Relaxed structures: Pnma PrScO3(001) on F-43m InP(110)

1 cell of PrScO3(001) on 2 of InP(110), with [100] along [001]; the film is strained by +3.6% and +1.4% in the plane and −1.8% along its normal. The learned potential PET-MAD placed the film on the substrate, for up to three pairs of terminations. DFT then relaxed up to 6 Å on each side of the interface, with the rest of the substrate held and the rest of the film rigid, and the same atoms of each slab alone.

The interface (22 In, 42 O, 22 P, 14 Pr and 14 Sc atoms), relaxed in r2SCAN+rVV10:
114
Lattice="0 5.886 0 -8.3241 0 0 0 0 56" pbc="T T F"
P -6.245 4.235 7.393
P -2.083 4.235 7.393
In -4.165 5.468 8.054
In -0.003 5.468 8.054
In -6.24 2.93 9.613
In -2.079 2.93 9.613
P -8.322 1.466 9.713
P -4.16 1.466 9.713
P -6.242 4.383 11.747
P -2.08 4.383 11.747
In -8.322 5.865 11.807
In -4.16 5.865 11.807
P -4.162 1.472 13.853
P 0 1.472 13.853
In -6.243 2.943 13.853
In -2.081 2.943 13.853
In -4.162 0 15.934
In 0 0 15.934
P -6.243 4.415 15.934
P -2.081 4.415 15.934
P -4.162 1.472 18.015
P 0 1.472 18.015
In -6.243 2.943 18.015
In -2.081 2.943 18.015
In -4.162 0 20.096
In 0 0 20.096
P -6.243 4.415 20.096
P -2.081 4.415 20.096
P -4.162 1.472 22.177
P 0 1.472 22.177
In -6.243 2.943 22.177
In -2.081 2.943 22.177
P -2.083 4.434 24.244
P -6.245 4.389 24.283
In -8.306 5.883 24.253
In -4.185 5.883 24.253
P -8.32 1.487 26.324
P -4.174 1.487 26.323
In -2.085 2.922 26.291
In -6.247 2.972 26.427
In -4.101 5.738 28.248
In -0.069 5.738 28.249
P -2.085 4.166 28.472
P -6.247 4.352 28.565
O -3.955 0.677 30.225
O -0.215 0.677 30.227
O -6.249 2.231 31.229
Pr -2.082 5.299 31.216
Pr -6.25 5.757 31.204
Sc -4.171 2.443 31.253
Sc 0 2.442 31.261
O -2.086 2.795 31.682
O -7.977 4.346 32.174
O -4.521 4.345 32.172
O -8.114 1.434 32.981
O -4.382 1.435 32.969
O -2.087 5.642 33.485
Pr -6.246 2.831 33.77
Sc -4.154 5.452 33.949
Pr -2.085 2.185 34.042
Sc -0.019 5.447 33.966
O -6.246 5.248 34.393
O -0.455 3.715 35.044
O -3.712 3.733 35.054
O -0.485 0.737 35.603
O -3.721 0.773 35.581
O -6.245 2.279 36.127
Pr -2.101 5.139 36.587
Sc -8.316 2.497 36.687
Sc -4.154 2.497 36.69
Pr -6.212 5.742 36.792
O -2.069 2.709 37.25
O -4.593 4.221 37.799
O -7.834 4.265 37.777
O -4.59 1.279 38.333
O -7.829 1.318 38.352
O -2.068 5.649 38.882
Pr -6.21 2.801 39.339
Sc -8.319 5.441 39.443
Sc -4.156 5.442 39.441
Pr -2.099 2.195 39.543
O -6.246 5.222 40.004
O -0.476 3.676 40.527
O -3.721 3.716 40.551
O -0.485 0.737 41.109
O -3.721 0.773 41.087
O -6.245 2.279 41.634
Pr -2.101 5.139 42.093
Sc -8.316 2.497 42.194
Sc -4.154 2.497 42.196
Pr -6.212 5.742 42.298
O -2.069 2.709 42.756
O -4.593 4.221 43.306
O -7.834 4.265 43.284
O -7.827 1.288 43.843
O -4.628 1.268 43.836
O -2.067 5.634 44.447
Pr -6.228 2.794 44.866
Sc -8.313 5.46 44.959
Sc -4.142 5.453 44.974
Pr -2.067 2.167 45.108
O -6.226 5.211 45.52
O -3.861 3.599 45.928
O -0.264 3.598 45.913
O -3.703 0.755 46.661
O -0.428 0.758 46.657
O -6.228 2.219 47.47
Sc -0.001 2.687 47.645
Sc -4.129 2.686 47.654
Pr -2.064 5.185 47.828
Pr -6.228 5.557 47.798
O -2.064 2.764 47.943
O -8.141 4.486 48.56
O -4.312 4.487 48.568

The strained slab of Pnma PrScO3(001) alone (42 O, 14 Pr and 14 Sc atoms), relaxed in r2SCAN+rVV10:
70
Lattice="0 5.886 0 -8.3241 0 0 0 0 32" pbc="T T F"
O -3.988 0.521 6.935
O -0.184 0.523 6.94
O -6.25 2.257 7.543
Pr -2.084 5.288 7.688
Pr -6.25 5.755 7.745
Sc -8.309 2.319 7.833
Sc -4.189 2.318 7.824
O -2.086 2.806 8.063
O -7.885 4.242 8.819
O -4.612 4.241 8.817
O -4.492 1.402 9.547
O -8.011 1.404 9.559
O -2.088 5.697 9.932
Pr -6.247 2.868 10.334
Sc -4.166 5.434 10.49
Sc -0.006 5.43 10.507
Pr -2.085 2.188 10.601
O -6.247 5.244 11.011
O -3.667 3.738 11.61
O -0.501 3.72 11.603
O -3.721 0.781 12.136
O -0.485 0.745 12.159
O -6.245 2.287 12.683
Pr -2.1 5.147 13.143
Sc -8.316 2.505 13.243
Sc -4.154 2.505 13.245
Pr -6.212 5.75 13.347
O -2.069 2.717 13.805
O -7.834 4.272 14.333
O -4.593 4.229 14.355
O -7.829 1.326 14.908
O -4.589 1.286 14.889
O -2.068 5.656 15.437
Pr -6.21 2.808 15.895
Sc -8.319 5.449 15.998
Sc -4.156 5.449 15.997
Pr -2.099 2.203 16.099
O -6.246 5.23 16.56
O -3.721 3.724 17.107
O -0.476 3.684 17.083
O -3.721 0.781 17.643
O -0.485 0.745 17.665
O -6.245 2.287 18.189
Pr -2.1 5.147 18.649
Sc -8.316 2.505 18.75
Sc -4.154 2.505 18.752
Pr -6.212 5.75 18.854
O -2.069 2.717 19.312
O -7.834 4.272 19.839
O -4.593 4.229 19.862
O -7.827 1.296 20.399
O -4.628 1.275 20.391
O -2.067 5.642 21.003
Pr -6.228 2.801 21.421
Sc -8.313 5.467 21.514
Sc -4.141 5.461 21.529
Pr -2.067 2.175 21.664
O -6.226 5.219 22.076
O -3.86 3.606 22.484
O -0.264 3.606 22.469
O -3.703 0.763 23.216
O -0.428 0.766 23.213
O -6.228 2.227 24.026
Sc -4.129 2.694 24.21
Sc -0.001 2.694 24.2
Pr -2.064 5.193 24.383
Pr -6.228 5.565 24.354
O -2.064 2.772 24.499
O -8.14 4.494 25.116
O -4.312 4.494 25.124
